Relaxed structures: Pm-3m KMgF3(100) on P4mm BaTiO3(100)

5 cells of KMgF3(100) on 5 of BaTiO3(100), with [01-2] along [02-1]; the film is strained by +2.2% and +0.7% in the plane and −0.6% along its normal. The learned potential PET-MAD placed the film on the substrate, for up to three pairs of terminations. DFT then relaxed up to 6 Å on each side of the interface, with the rest of the substrate held and the rest of the film rigid, and the same atoms of each slab alone.

The interface (25 Ba, 75 F, 25 K, 25 Mg, 75 O and 25 Ti atoms), relaxed in r2SCAN+rVV10:
250
Lattice="-7.9523 4.0379 0 -3.9762 -8.0758 0 0 0 51.2" pbc="T T F"
O -5.971 -6.108 6.642
O -9.947 -2.07 6.642
O -5.971 -2.07 6.642
O -1.995 -2.07 6.642
O -5.971 1.968 6.642
Ba -3.967 -8.055 6.687
Ba -7.943 -4.018 6.687
Ba -3.967 -4.018 6.687
Ba -7.943 0.02 6.687
Ba -3.966 0.02 6.687
Ti -5.949 -6.001 8.535
O -9.943 -4.107 8.545
O -5.966 -4.107 8.545
Ti -9.925 -1.964 8.535
Ti -5.949 -1.964 8.535
Ti -1.972 -1.964 8.535
O -9.943 -0.069 8.545
O -5.966 -0.069 8.545
O -1.99 -0.069 8.545
Ti -5.949 2.074 8.535
O -3.985 -6.096 8.553
O -7.961 -2.058 8.553
O -3.985 -2.058 8.553
O -7.961 1.98 8.553
O -3.985 1.98 8.553
Ba -3.973 -8.062 10.592
O -5.966 -6.103 10.582
Ba -7.949 -4.024 10.592
Ba -3.973 -4.024 10.592
O -9.943 -2.065 10.582
O -5.966 -2.065 10.582
O -1.99 -2.065 10.582
Ba -7.949 0.014 10.592
Ba -3.973 0.014 10.592
O -5.966 1.973 10.582
O -3.976 -6.101 12.553
Ti -5.964 -5.989 12.553
O -9.94 -4.123 12.553
O -5.964 -4.123 12.553
O -7.952 -2.064 12.553
O -3.976 -2.063 12.553
Ti -9.94 -1.951 12.553
Ti -5.964 -1.951 12.553
Ti -1.988 -1.951 12.553
O -9.94 -0.085 12.553
O -5.964 -0.085 12.553
O -1.988 -0.085 12.553
O -7.952 1.974 12.553
O -3.976 1.974 12.553
Ti -5.964 2.087 12.553
Ba -3.976 -8.063 14.541
O -5.964 -6.101 14.541
Ba -7.952 -4.025 14.541
Ba -3.976 -4.025 14.541
O -9.94 -2.064 14.541
O -5.964 -2.063 14.541
O -1.988 -2.063 14.541
Ba -7.952 0.013 14.541
Ba -3.976 0.013 14.541
O -5.964 1.974 14.541
O -3.976 -6.101 16.529
Ti -5.964 -5.989 16.529
O -9.94 -4.123 16.529
O -5.964 -4.123 16.529
O -7.952 -2.064 16.529
O -3.976 -2.063 16.529
Ti -9.94 -1.951 16.529
Ti -5.964 -1.951 16.529
Ti -1.988 -1.951 16.529
O -9.94 -0.085 16.529
O -5.964 -0.085 16.529
O -1.988 -0.085 16.529
O -7.952 1.974 16.529
O -3.976 1.974 16.529
Ti -5.964 2.087 16.529
Ba -3.976 -8.063 18.517
O -5.964 -6.101 18.517
Ba -7.952 -4.025 18.517
Ba -3.976 -4.025 18.517
O -9.94 -2.064 18.517
O -5.964 -2.063 18.517
O -1.988 -2.063 18.517
Ba -7.952 0.013 18.517
Ba -3.976 0.013 18.517
O -5.964 1.974 18.517
Ti -6.004 2.076 20.416
O -3.95 -6.116 20.497
Ti -6.023 -5.994 20.508
O -9.914 -4.167 20.507
O -5.973 -4.139 20.502
O -7.913 -2.062 20.494
O -3.938 -2.049 20.502
Ti -9.986 -1.936 20.503
Ti -6.032 -1.92 20.514
Ti -2.052 -1.925 20.524
O -9.914 -0.105 20.49
O -5.952 -0.061 20.518
O -1.968 -0.085 20.506
O -3.971 1.946 20.517
O -7.872 1.961 20.519
Ba -3.986 -4.023 22.419
O -9.92 -2.114 22.449
O -1.902 -2.1 22.444
O -6.001 -6.12 22.474
Ba -8.002 -4.056 22.541
O -5.97 -2.007 22.472
Ba -7.915 0.045 22.612
Ba -0.016 -0.016 22.555
Ba -4.031 0.05 22.668
O -5.931 2.007 22.792
O -3.928 -6.088 24.302
O -5.906 -4.107 24.282
O -3.935 -2.14 24.283
O -9.944 -0.098 24.312
Ti -5.901 -5.915 24.389
O -7.952 -2.124 24.354
Ti -6.086 -2.077 24.401
Ti -2.158 -1.968 24.391
Ti -10.002 -1.874 24.365
O -1.956 -0.202 24.355
Ti -6.045 2.197 24.613
O -9.791 -4.079 24.729
O -6.02 -0.295 24.774
O -3.713 1.857 24.791
O -7.859 2.065 24.767
F -2.298 -2.588 26.398
F -5.351 -2.506 26.411
F -10.406 -1.687 26.435
F -5.451 -5.491 26.458
Mg -3.931 -4.038 26.47
Mg -9.313 -3.386 26.894
Mg -6.363 -0.69 26.904
Mg -3.217 1.473 26.892
Mg -8.514 2.505 26.892
F -7.844 -2.035 27.037
F -1.869 -0.013 27.032
F -8.219 -4.935 27.116
F -10.939 -4.474 27.116
F -4.736 0.348 27.125
F -7.482 0.848 27.137
F -3.866 -4.044 28.46
K -4.271 -6.877 28.779
K -6.647 -3.649 28.801
K -3.461 -1.232 28.807
K -9.051 -0.445 28.802
F -8.749 2.369 28.849
F -6.963 -6.458 28.852
F -9.463 -3.157 28.851
F -6.223 -0.94 28.857
K -5.854 1.993 28.935
Mg -7.037 -6.482 30.793
F -5.436 -5.253 30.755
F -8.238 -4.861 30.798
F -11.036 -4.46 30.792
Mg -3.87 -4.061 30.772
Mg -9.441 -3.242 30.793
F -2.304 -2.871 30.761
F -5.045 -2.474 30.765
F -7.848 -2.043 30.828
F -10.65 -1.613 30.757
Mg -6.254 -0.845 30.795
F -1.882 -0.024 30.825
F -4.658 0.373 30.798
F -7.456 0.775 30.794
Mg -8.655 2.396 30.792
K -4.268 -6.889 32.758
F -7.052 -6.485 32.758
F -3.871 -4.062 32.758
K -6.654 -3.658 32.758
F -9.437 -3.254 32.758
K -3.473 -1.235 32.758
F -6.256 -0.832 32.758
K -9.04 -0.428 32.758
K -5.859 1.995 32.758
F -8.642 2.399 32.758
Mg -7.052 -6.485 34.722
F -5.461 -5.273 34.722
F -8.244 -4.87 34.722
F -11.028 -4.466 34.722
Mg -3.871 -4.062 34.722
Mg -9.437 -3.254 34.722
F -2.28 -2.851 34.722
F -5.064 -2.447 34.722
F -7.847 -2.043 34.722
F -10.63 -1.639 34.722
Mg -6.256 -0.832 34.722
F -1.883 -0.024 34.722
F -4.666 0.38 34.722
F -7.449 0.783 34.722
Mg -8.642 2.399 34.722
K -4.268 -6.889 36.686
F -7.052 -6.485 36.686
F -3.871 -4.062 36.686
K -6.654 -3.658 36.686
F -9.437 -3.254 36.686
K -3.473 -1.235 36.686
F -6.256 -0.832 36.686
K -9.04 -0.428 36.686
K -5.859 1.995 36.686
F -8.642 2.399 36.686
Mg -7.052 -6.485 38.65
F -5.461 -5.273 38.65
F -8.244 -4.87 38.65
F -11.028 -4.466 38.65
Mg -3.871 -4.062 38.65
Mg -9.437 -3.254 38.65
F -2.28 -2.851 38.65
F -5.064 -2.447 38.65
F -7.847 -2.043 38.65
F -10.63 -1.639 38.65
Mg -6.256 -0.832 38.65
F -1.883 -0.024 38.65
F -4.666 0.38 38.65
F -7.449 0.783 38.65
Mg -8.642 2.399 38.65
K -4.27 -6.891 40.606
F -7.052 -6.484 40.621
F -3.872 -4.061 40.621
K -6.656 -3.66 40.606
F -9.438 -3.254 40.621
K -3.475 -1.238 40.606
F -6.257 -0.831 40.621
K -9.041 -0.43 40.606
K -5.861 1.993 40.606
F -8.643 2.4 40.621
Mg -7.053 -6.485 42.6
F -5.461 -5.274 42.581
F -8.244 -4.869 42.582
F -11.027 -4.466 42.581
Mg -3.872 -4.062 42.6
Mg -9.439 -3.254 42.6
F -2.28 -2.851 42.581
F -5.063 -2.446 42.582
F -7.846 -2.043 42.581
F -10.63 -1.639 42.582
Mg -6.258 -0.832 42.6
F -1.882 -0.024 42.582
F -4.666 0.379 42.581
F -7.449 0.784 42.582
Mg -8.644 2.399 42.6
K -4.267 -6.887 44.47
K -6.653 -3.657 44.47
K -3.472 -1.234 44.47
K -9.038 -0.427 44.47
K -5.857 1.996 44.47
F -7.054 -6.484 44.562
F -3.873 -4.061 44.562
F -9.44 -3.253 44.562
F -6.259 -0.831 44.562
F -8.645 2.4 44.562

The strained slab of Pm-3m KMgF3(100) alone (75 F, 25 K and 25 Mg atoms), relaxed in r2SCAN+rVV10:
125
Lattice="-7.9523 4.0379 0 -3.9762 -8.0758 0 0 0 32" pbc="T T F"
F -5.464 -5.271 7.113
F -8.248 -4.869 7.122
F -11.03 -4.463 7.113
F -2.283 -2.848 7.113
F -5.067 -2.446 7.122
F -7.849 -2.041 7.113
F -10.634 -1.639 7.122
F -1.886 -0.024 7.122
F -4.668 0.382 7.113
F -7.452 0.784 7.122
Mg -7.053 -6.483 7.224
Mg -3.872 -4.061 7.224
Mg -9.439 -3.253 7.224
Mg -6.258 -0.83 7.224
Mg -8.643 2.4 7.224
K -4.269 -6.886 9.09
K -6.654 -3.656 9.09
K -3.474 -1.233 9.09
K -9.04 -0.425 9.09
K -5.859 1.997 9.09
F -7.054 -6.484 9.15
F -3.873 -4.061 9.15
F -9.439 -3.253 9.15
F -6.258 -0.831 9.15
F -8.644 2.4 9.15
Mg -7.052 -6.484 11.117
F -5.462 -5.273 11.11
F -8.246 -4.87 11.109
F -11.029 -4.465 11.11
Mg -3.871 -4.061 11.117
Mg -9.438 -3.254 11.117
F -2.281 -2.85 11.11
F -5.065 -2.447 11.109
F -7.848 -2.042 11.11
F -10.632 -1.639 11.109
Mg -6.257 -0.831 11.117
F -1.885 -0.024 11.109
F -4.667 0.38 11.11
F -7.451 0.783 11.109
Mg -8.643 2.399 11.117
K -4.269 -6.887 13.083
F -7.052 -6.484 13.083
F -3.871 -4.061 13.083
K -6.654 -3.657 13.083
F -9.438 -3.253 13.083
K -3.473 -1.234 13.083
F -6.257 -0.831 13.083
K -9.04 -0.427 13.083
K -5.859 1.996 13.083
F -8.642 2.4 13.083
Mg -7.052 -6.484 15.046
F -5.462 -5.272 15.046
F -8.245 -4.868 15.046
F -11.028 -4.465 15.046
Mg -3.871 -4.061 15.046
Mg -9.438 -3.253 15.046
F -2.281 -2.849 15.046
F -5.064 -2.446 15.046
F -7.847 -2.042 15.046
F -10.63 -1.638 15.046
Mg -6.257 -0.831 15.046
F -1.883 -0.023 15.046
F -4.666 0.381 15.046
F -7.45 0.785 15.046
Mg -8.642 2.4 15.046
K -4.269 -6.887 17.01
F -7.052 -6.484 17.01
F -3.871 -4.061 17.01
K -6.654 -3.657 17.01
F -9.438 -3.253 17.01
K -3.473 -1.234 17.01
F -6.257 -0.831 17.01
K -9.04 -0.427 17.01
K -5.859 1.996 17.01
F -8.642 2.4 17.01
Mg -7.052 -6.484 18.974
F -5.462 -5.272 18.974
F -8.245 -4.868 18.974
F -11.028 -4.465 18.974
Mg -3.871 -4.061 18.974
Mg -9.438 -3.253 18.974
F -2.281 -2.849 18.974
F -5.064 -2.446 18.974
F -7.847 -2.042 18.974
F -10.63 -1.638 18.974
Mg -6.257 -0.831 18.974
F -1.883 -0.023 18.974
F -4.666 0.381 18.974
F -7.45 0.785 18.974
Mg -8.642 2.4 18.974
K -4.27 -6.889 20.93
F -7.053 -6.483 20.945
F -3.872 -4.06 20.945
K -6.656 -3.659 20.93
F -9.438 -3.252 20.945
K -3.475 -1.236 20.93
F -6.258 -0.83 20.945
K -9.042 -0.429 20.93
K -5.861 1.994 20.93
F -8.643 2.401 20.945
Mg -7.054 -6.484 22.924
F -5.461 -5.273 22.905
F -8.245 -4.868 22.906
F -11.028 -4.465 22.905
Mg -3.873 -4.061 22.924
Mg -9.439 -3.253 22.924
F -2.28 -2.85 22.905
F -5.064 -2.445 22.906
F -7.847 -2.042 22.905
F -10.63 -1.638 22.906
Mg -6.258 -0.831 22.924
F -1.883 -0.022 22.906
F -4.666 0.38 22.905
F -7.449 0.785 22.906
Mg -8.644 2.4 22.924
K -4.267 -6.886 24.795
K -6.653 -3.656 24.795
K -3.472 -1.233 24.795
K -9.039 -0.425 24.795
K -5.858 1.997 24.795
F -7.055 -6.483 24.887
F -3.874 -4.06 24.887
F -9.44 -3.252 24.887
F -6.259 -0.83 24.887
F -8.645 2.401 24.887

The interface (25 Ba, 75 F, 25 K, 25 Mg, 75 O and 25 Ti atoms), relaxed in r2SCAN+rVV10:
250
Lattice="-7.9523 4.0379 0 -3.9762 -8.0758 0 0 0 51.84" pbc="T T F"
O -3.88 -6.147 6.698
O -9.894 -4.188 6.72
O -5.917 -4.189 6.72
O -7.856 -2.109 6.698
O -3.88 -2.109 6.698
O -9.893 -0.151 6.72
O -5.917 -0.151 6.72
O -1.941 -0.151 6.72
O -7.856 1.929 6.698
O -3.88 1.929 6.698
Ti -6.04 -5.98 6.83
Ti -10.016 -1.942 6.83
Ti -6.04 -1.942 6.83
Ti -2.064 -1.942 6.83
Ti -6.04 2.096 6.83
Ba -7.971 -4.029 8.631
Ba -3.995 -4.029 8.631
Ba -7.971 0.009 8.631
Ba -3.995 0.009 8.631
Ba -0.019 0.009 8.631
O -5.942 -6.109 8.71
O -9.918 -2.072 8.71
O -5.942 -2.072 8.71
O -1.966 -2.072 8.71
O -5.942 1.966 8.71
O -3.928 -6.114 10.698
Ti -6.033 -5.975 10.715
O -9.921 -4.141 10.7
O -5.945 -4.141 10.7
O -7.904 -2.076 10.698
O -3.928 -2.076 10.698
Ti -10.009 -1.937 10.715
Ti -6.033 -1.937 10.715
Ti -2.057 -1.937 10.715
O -9.921 -0.103 10.7
O -5.945 -0.103 10.7
O -1.969 -0.103 10.7
O -7.904 1.962 10.698
O -3.928 1.962 10.698
Ti -6.033 2.101 10.715
Ba -3.976 -8.063 12.684
O -5.964 -6.101 12.684
Ba -7.952 -4.025 12.684
Ba -3.976 -4.025 12.684
O -9.94 -2.064 12.684
O -5.964 -2.063 12.684
O -1.988 -2.063 12.684
Ba -7.952 0.013 12.684
Ba -3.976 0.013 12.684
O -5.964 1.974 12.684
O -3.976 -6.101 14.672
Ti -5.964 -5.989 14.672
O -9.94 -4.123 14.672
O -5.964 -4.123 14.672
O -7.952 -2.064 14.672
O -3.976 -2.063 14.672
Ti -9.94 -1.951 14.672
Ti -5.964 -1.951 14.672
Ti -1.988 -1.951 14.672
O -9.94 -0.085 14.672
O -5.964 -0.085 14.672
O -1.988 -0.085 14.672
O -7.952 1.974 14.672
O -3.976 1.974 14.672
Ti -5.964 2.087 14.672
Ba -3.976 -8.063 16.66
O -5.964 -6.101 16.66
Ba -7.952 -4.025 16.66
Ba -3.976 -4.025 16.66
O -9.94 -2.064 16.66
O -5.964 -2.063 16.66
O -1.988 -2.063 16.66
Ba -7.952 0.013 16.66
Ba -3.976 0.013 16.66
O -5.964 1.974 16.66
O -3.976 -6.101 18.648
Ti -5.964 -5.989 18.648
O -9.94 -4.123 18.648
O -5.964 -4.123 18.648
O -7.952 -2.064 18.648
O -3.976 -2.063 18.648
Ti -9.94 -1.951 18.648
Ti -5.964 -1.951 18.648
Ti -1.988 -1.951 18.648
O -9.94 -0.085 18.648
O -5.964 -0.085 18.648
O -1.988 -0.085 18.648
O -7.952 1.974 18.648
O -3.976 1.974 18.648
Ti -5.964 2.087 18.648
Ba -3.98 -8.063 20.613
O -5.961 -6.09 20.615
Ba -7.976 -4.053 20.617
Ba -3.955 -4.053 20.622
O -9.925 -2.065 20.61
O -2.007 -2.064 20.616
Ba -7.978 0.032 20.619
Ba -3.953 0.033 20.621
O -5.96 1.961 20.608
O -5.958 -2.062 20.681
Ti -5.974 -1.994 22.541
O -3.976 -6.098 22.638
O -9.947 -4.091 22.631
O -9.938 -0.075 22.635
O -1.983 -0.064 22.649
O -7.948 1.988 22.615
O -3.968 1.991 22.627
Ti -5.978 -6.037 22.704
O -5.949 -4.076 22.708
O -7.901 -2.076 22.697
O -4.002 -2.058 22.714
Ti -10.001 -1.974 22.695
Ti -1.95 -1.959 22.697
O -5.966 -0.113 22.688
Ti -5.98 2.116 22.687
Ba -7.881 -4.019 24.542
O -9.979 -2.071 24.548
Ba -7.941 -0.086 24.518
Ba -4.075 -0.005 24.524
O -5.966 2.026 24.537
O -5.973 -6.155 24.554
Ba -3.975 -3.931 24.552
O -1.91 -2.078 24.556
Ba -3.987 -8.062 24.654
O -5.974 -2.037 24.988
Mg -6.01 -1.998 26.977
F -8.016 -6.014 27.339
F -2.063 -4.011 27.31
F -4.761 -3.695 27.279
F -7.694 -3.277 27.267
F -4.36 -0.689 27.265
F -7.295 -0.281 27.252
F -1.643 -1.076 27.446
F -6.921 2.493 27.423
F -5.15 -6.447 27.482
Mg -3.566 -5.288 27.542
Mg -9.273 -4.486 27.532
F -10.43 -2.884 27.466
Mg -2.789 0.53 27.535
Mg -8.512 1.318 27.494
F -6.026 -1.985 29.244
K -6.401 -4.723 29.306
K -3.329 -2.36 29.3
K -8.721 -1.601 29.286
K -5.669 0.753 29.286
F -3.583 -5.188 29.435
F -9.193 -4.462 29.428
K -0.068 0.029 29.447
F -2.88 0.486 29.431
F -8.472 1.227 29.405
F -4.838 -3.591 31.329
F -7.613 -3.195 31.325
Mg -6.03 -1.984 31.307
F -4.45 -0.774 31.331
F -7.225 -0.378 31.32
F -5.228 -6.418 31.359
F -8.019 -6.022 31.392
Mg -3.63 -5.209 31.379
Mg -9.205 -4.421 31.377
F -2.053 -4.003 31.39
F -10.396 -2.802 31.363
F -1.667 -1.17 31.357
Mg -2.859 0.451 31.377
Mg -8.43 1.239 31.368
F -6.835 2.446 31.356
F -3.645 -5.215 33.329
K -6.429 -4.812 33.329
F -9.212 -4.408 33.329
K -3.248 -2.389 33.329
F -6.031 -1.985 33.329
K -8.814 -1.581 33.329
K -0.067 0.034 33.329
F -2.85 0.438 33.329
K -5.633 0.841 33.329
F -8.417 1.245 33.329
F -5.236 -6.427 35.293
Mg -3.645 -5.215 35.293
Mg -9.212 -4.408 35.293
F -2.055 -4.004 35.293
F -4.838 -3.6 35.293
F -7.621 -3.197 35.293
F -10.405 -2.793 35.293
Mg -6.031 -1.985 35.293
F -1.657 -1.177 35.293
F -4.44 -0.774 35.293
F -7.224 -0.37 35.293
Mg -2.85 0.438 35.293
Mg -8.417 1.245 35.293
F -4.043 2.053 35.293
F -6.826 2.457 35.293
F -3.645 -5.215 37.257
K -6.429 -4.812 37.257
F -9.212 -4.408 37.257
K -3.248 -2.389 37.257
F -6.031 -1.985 37.257
K -8.814 -1.581 37.257
K -0.067 0.034 37.257
F -2.85 0.438 37.257
K -5.633 0.841 37.257
F -8.417 1.245 37.257
F -5.236 -6.427 39.22
Mg -3.645 -5.215 39.22
Mg -9.212 -4.408 39.22
F -2.055 -4.004 39.22
F -4.838 -3.6 39.22
F -7.621 -3.197 39.22
F -10.405 -2.793 39.22
Mg -6.031 -1.985 39.22
F -1.657 -1.177 39.22
F -4.44 -0.774 39.22
F -7.224 -0.37 39.22
Mg -2.85 0.438 39.22
Mg -8.417 1.245 39.22
F -4.043 2.053 39.22
F -6.826 2.457 39.22
F -3.646 -5.215 41.192
K -6.43 -4.814 41.176
F -9.213 -4.407 41.192
K -3.249 -2.391 41.176
F -6.032 -1.984 41.192
K -8.816 -1.583 41.176
K -0.068 0.032 41.176
F -2.851 0.439 41.192
K -5.635 0.839 41.176
F -8.417 1.246 41.192
F -5.235 -6.427 43.151
Mg -3.647 -5.215 43.17
Mg -9.213 -4.408 43.17
F -2.054 -4.004 43.151
F -4.838 -3.6 43.152
F -7.621 -3.197 43.151
F -10.404 -2.792 43.152
Mg -6.033 -1.985 43.17
F -1.657 -1.177 43.152
F -4.44 -0.774 43.151
F -7.223 -0.369 43.152
Mg -2.852 0.438 43.17
Mg -8.418 1.245 43.17
F -4.043 2.053 43.152
F -6.826 2.456 43.151
K -4.041 -8.041 45.041
K -6.427 -4.81 45.041
K -3.246 -2.388 45.041
K -8.813 -1.58 45.041
K -5.632 0.843 45.041
F -3.648 -5.214 45.133
F -9.214 -4.407 45.133
F -6.033 -1.984 45.133
F -2.853 0.439 45.133
F -8.419 1.246 45.133

The interface (25 Ba, 75 F, 25 K, 25 Mg, 75 O and 25 Ti atoms), relaxed in r2SCAN+rVV10:
250
Lattice="-7.9523 4.0379 0 -3.9762 -8.0758 0 0 0 51.84" pbc="T T F"
O -5.971 -6.108 6.808
O -9.947 -2.07 6.808
O -5.971 -2.07 6.808
O -1.995 -2.07 6.808
O -5.971 1.968 6.808
Ba -3.967 -8.055 6.853
Ba -7.943 -4.018 6.853
Ba -3.967 -4.018 6.853
Ba -7.943 0.02 6.853
Ba -3.966 0.02 6.853
O -3.985 -6.096 8.719
Ti -5.949 -6.001 8.701
O -9.943 -4.107 8.711
O -5.966 -4.107 8.711
O -7.961 -2.058 8.719
O -3.985 -2.058 8.719
Ti -9.925 -1.964 8.701
Ti -5.949 -1.964 8.701
Ti -1.972 -1.964 8.701
O -9.943 -0.069 8.711
O -5.966 -0.069 8.711
O -1.99 -0.069 8.711
O -7.961 1.98 8.719
O -3.985 1.98 8.719
Ti -5.949 2.074 8.701
O -5.966 -6.103 10.748
O -9.943 -2.065 10.748
O -5.966 -2.065 10.748
O -1.99 -2.065 10.748
O -5.966 1.973 10.748
Ba -3.973 -8.062 10.758
Ba -7.949 -4.024 10.758
Ba -3.973 -4.024 10.758
Ba -7.949 0.014 10.758
Ba -3.973 0.014 10.758
O -3.976 -6.101 12.719
Ti -5.964 -5.989 12.719
O -9.94 -4.123 12.719
O -5.964 -4.123 12.719
O -7.952 -2.064 12.719
O -3.976 -2.063 12.719
Ti -9.94 -1.951 12.719
Ti -5.964 -1.951 12.719
Ti -1.988 -1.951 12.719
O -9.94 -0.085 12.719
O -5.964 -0.085 12.719
O -1.988 -0.085 12.719
O -7.952 1.974 12.719
O -3.976 1.974 12.719
Ti -5.964 2.087 12.719
Ba -3.976 -8.063 14.707
O -5.964 -6.101 14.707
Ba -7.952 -4.025 14.707
Ba -3.976 -4.025 14.707
O -9.94 -2.064 14.707
O -5.964 -2.063 14.707
O -1.988 -2.063 14.707
Ba -7.952 0.013 14.707
Ba -3.976 0.013 14.707
O -5.964 1.974 14.707
O -3.976 -6.101 16.695
Ti -5.964 -5.989 16.695
O -9.94 -4.123 16.695
O -5.964 -4.123 16.695
O -7.952 -2.064 16.695
O -3.976 -2.063 16.695
Ti -9.94 -1.951 16.695
Ti -5.964 -1.951 16.695
Ti -1.988 -1.951 16.695
O -9.94 -0.085 16.695
O -5.964 -0.085 16.695
O -1.988 -0.085 16.695
O -7.952 1.974 16.695
O -3.976 1.974 16.695
Ti -5.964 2.087 16.695
Ba -3.976 -8.063 18.683
O -5.964 -6.101 18.683
Ba -7.952 -4.025 18.683
Ba -3.976 -4.025 18.683
O -9.94 -2.064 18.683
O -5.964 -2.063 18.683
O -1.988 -2.063 18.683
Ba -7.952 0.013 18.683
Ba -3.976 0.013 18.683
O -5.964 1.974 18.683
Ti -6.016 -5.946 20.62
Ti -6.027 -1.939 20.638
Ti -6.038 2.088 20.617
O -3.945 -6.1 20.663
O -9.935 -4.147 20.66
O -5.946 -4.115 20.655
O -7.901 -2.067 20.689
O -3.924 -2.081 20.688
Ti -2.036 -1.95 20.7
Ti -10.017 -1.938 20.726
O -9.922 -0.093 20.714
O -5.943 -0.102 20.659
O -1.964 -0.107 20.674
O -7.917 1.953 20.662
O -3.931 1.974 20.665
O -5.918 -6.074 22.602
O -5.989 1.945 22.607
Ba -7.994 -3.975 22.703
O -9.958 -2.117 22.685
O -5.9 -2.071 22.673
O -1.943 -2.024 22.748
Ba -3.975 -0.027 22.656
Ba -0.012 -0.002 22.693
Ba -3.896 -4.007 22.834
Ba -8.065 -0.031 22.844
Ti -6.096 -5.954 24.408
Ti -5.99 2.018 24.421
Ti -5.992 -1.942 24.514
O -3.946 1.954 24.481
O -5.928 -4.165 24.635
O -5.859 -0.095 24.621
O -1.977 0.043 24.648
O -4.007 -6.193 24.694
O -9.888 -4.242 24.652
O -7.754 -2.14 24.715
O -7.867 1.947 24.697
Ti -10.147 -2.106 24.796
O -3.804 -2.03 24.777
Ti -1.991 -1.728 24.762
O -9.922 -0.352 24.796
F -10.148 -2.481 26.835
F -1.731 -1.518 26.85
K -7.523 -3.331 27.167
K -4.381 -0.627 27.166
K -5.098 -6.215 27.318
F -7.909 -6.008 27.294
F -4.836 -3.507 27.326
F -7.071 -0.378 27.336
K -6.791 2.338 27.332
K -9.88 0.041 27.385
F -3.958 -8.013 28.945
F -9.17 -4.37 29.145
F -2.712 0.437 29.141
Mg -7.925 -6.005 29.205
F -3.546 -5.224 29.187
Mg -4.762 -3.536 29.222
Mg -10.301 -2.763 29.176
F -3.136 -2.354 29.247
F -8.744 -1.581 29.244
Mg -1.584 -1.169 29.167
Mg -7.117 -0.38 29.228
F -8.327 1.304 29.213
F -6.338 -4.799 29.294
F -5.537 0.875 29.294
F -5.939 -1.958 29.365
K -5.149 -6.393 31.186
F -7.926 -6.001 31.179
K -1.964 -3.98 31.188
F -4.704 -3.605 31.193
K -7.531 -3.179 31.181
F -10.363 -2.817 31.153
F -1.521 -1.105 31.152
K -4.345 -0.746 31.182
F -7.175 -0.322 31.196
K -6.732 2.467 31.189
F -3.952 -8.019 33.148
Mg -7.928 -6 33.148
F -3.554 -5.193 33.148
F -6.337 -4.789 33.148
F -9.121 -4.385 33.148
Mg -4.747 -3.577 33.148
Mg -10.313 -2.77 33.148
F -3.156 -2.366 33.148
F -5.94 -1.962 33.148
F -8.723 -1.558 33.148
Mg -1.566 -1.155 33.148
Mg -7.133 -0.347 33.148
F -2.759 0.461 33.148
F -5.542 0.864 33.148
F -8.325 1.268 33.148
K -5.144 -6.404 35.111
F -7.928 -6 35.111
K -1.964 -3.981 35.111
F -4.747 -3.577 35.111
K -7.53 -3.174 35.111
F -10.313 -2.77 35.111
F -1.566 -1.155 35.111
K -4.349 -0.751 35.111
F -7.133 -0.347 35.111
K -6.735 2.479 35.111
F -3.952 -8.019 37.075
Mg -7.928 -6 37.075
F -3.554 -5.193 37.075
F -6.337 -4.789 37.075
F -9.121 -4.385 37.075
Mg -4.747 -3.577 37.075
Mg -10.313 -2.77 37.075
F -3.156 -2.366 37.075
F -5.94 -1.962 37.075
F -8.723 -1.558 37.075
Mg -1.566 -1.155 37.075
Mg -7.133 -0.347 37.075
F -2.759 0.461 37.075
F -5.542 0.864 37.075
F -8.325 1.268 37.075
K -5.144 -6.404 39.039
F -7.928 -6 39.039
K -1.964 -3.981 39.039
F -4.747 -3.577 39.039
K -7.53 -3.174 39.039
F -10.313 -2.77 39.039
F -1.566 -1.155 39.039
K -4.349 -0.751 39.039
F -7.133 -0.347 39.039
K -6.735 2.479 39.039
F -3.953 -8.019 41.012
Mg -7.926 -6 41.004
F -3.557 -5.196 41.013
F -6.338 -4.788 41.012
F -9.123 -4.388 41.013
Mg -4.745 -3.577 41.004
Mg -10.311 -2.77 41.004
F -3.158 -2.365 41.012
F -5.942 -1.965 41.013
F -8.724 -1.558 41.012
Mg -1.564 -1.155 41.004
Mg -7.13 -0.347 41.004
F -2.761 0.457 41.013
F -5.543 0.865 41.012
F -8.328 1.265 41.013
K -5.146 -6.405 43.028
F -7.928 -6 42.971
K -1.965 -3.982 43.028
F -4.747 -3.577 42.971
K -7.532 -3.174 43.028
F -10.314 -2.77 42.971
F -1.566 -1.155 42.971
K -4.351 -0.752 43.028
F -7.133 -0.347 42.971
K -6.737 2.479 43.028
Mg -7.93 -6 44.899
Mg -4.749 -3.577 44.899
Mg -10.315 -2.77 44.899
Mg -1.568 -1.155 44.899
Mg -7.135 -0.347 44.899
F -3.954 -8.018 45.01
F -3.56 -5.195 44.999
F -6.34 -4.788 45.01
F -9.126 -4.387 44.999
F -3.159 -2.365 45.01
F -5.945 -1.965 44.999
F -8.725 -1.557 45.01
F -2.764 0.458 44.999
F -5.544 0.865 45.01
F -8.331 1.266 44.999
